Computed properties of Ba4AsBiO (I4mm)

Ba4AsBiO was built from Ba4SbBiO (I4mm; itself a constructed crystal) by replacing Sb by As.

Method
Structure relaxed by r2SCAN in our DFT code. Also run on that structure: the hybrid HSE06 (our DFT code).

Computing times, on virtual CPUs of a shared AMD EPYC server
Method | k-points | One run
r2SCAN (our DFT code) | 5×5×5 | 58 s on 1 CPU
r2SCAN+rVV10 (our DFT code) | 5×5×5 | 40 s on 1 CPU
TASK (VASP) | 5×5×5 | not given
r2SCAN0 (VASP) | 3×3×3 | not given
HSE06 (our DFT code) | 3×3×3 | 89 s on 1 CPU
One run is the wall time to compute the 7-atom cell from scratch, at fixed geometry with those k-points, plus any analysis of its bands, orbitals and charges, which differs between methods. Semilocal runs correct the energies, forces and stresses of HSE06 (our DFT code) for a coarse k-mesh, and a single run's time leaves them out.

Spin-orbit coupling is left out of the properties listed below, though the crystal holds Bi. For the thermal conductivity, force constants were fitted to randomly displaced supercells, with k-meshes of their own, for the phonons' Boltzmann equation with three-phonon, four-phonon and isotope scattering. The crystal is perfect, ordered and at its 0 K volume, and conduction and scattering by electrons are left out. With r2SCAN or PBEsol, half of about 90 measured crystals came within a fifth and nine in ten within a factor of 2, not counting the softest and most anharmonic, for which no value is given. Heat that tunnels between modes is added, by Wigner's formula. Where vibrations are sensitive to thermal motion, as here, PBEsol has typically come out a sixth too low. A random alloy can conduct several times less than an ordered one, and tens of times less if its masses differ widely. The HSE06 k-mesh is coarse, which can put its gap about 0.05 eV off.

Structure
data_Ba4AsBiO
_symmetry_space_group_name_H-M 'I4mm'
_symmetry_Int_Tables_number 107
_cell_length_a 5.201
_cell_length_b 5.201
_cell_length_c 18.506
_cell_angle_alpha 90
_cell_angle_beta 90
_cell_angle_gamma 90
loop_
_atom_site_label
_atom_site_fract_x
_atom_site_fract_y
_atom_site_fract_z
O1 0 0 0.8629
As1 0 0 0.4675
Ba1 0 0 0.0015
Ba2 0 0 0.6445
Ba3 0 0.5 0.3413
Bi1 0 0 0.1971

Properties
Property | r2SCAN | HSE06
Band gap (eV) | 0.93 | 1.17
Formation energy (eV/atom) | −1.749 | n/a
Volume per atom (Å³) | 35.75 | n/a
Mean lattice thermal conductivity at 300 K (W/(m K)) | 0.751 | n/a

In r2SCAN the gap is direct; the valence edge is mainly Bi p and As p; the conduction edge is mainly Ba d and Ba s. r2SCAN0 typically makes a semiconductor's gap 0.7 eV too wide. The hybrid r2SCAN0 in the program VASP disagrees on the band gap, giving 2.06 eV. TASK in the program VASP disagrees on the band gap, giving 1.75 eV.

Stability
At 0 K, r2SCAN finds no imaginary vibration at the zone centre, though the machine-learned potential PET-OMAD-S finds a vibration that is very soft or unstable.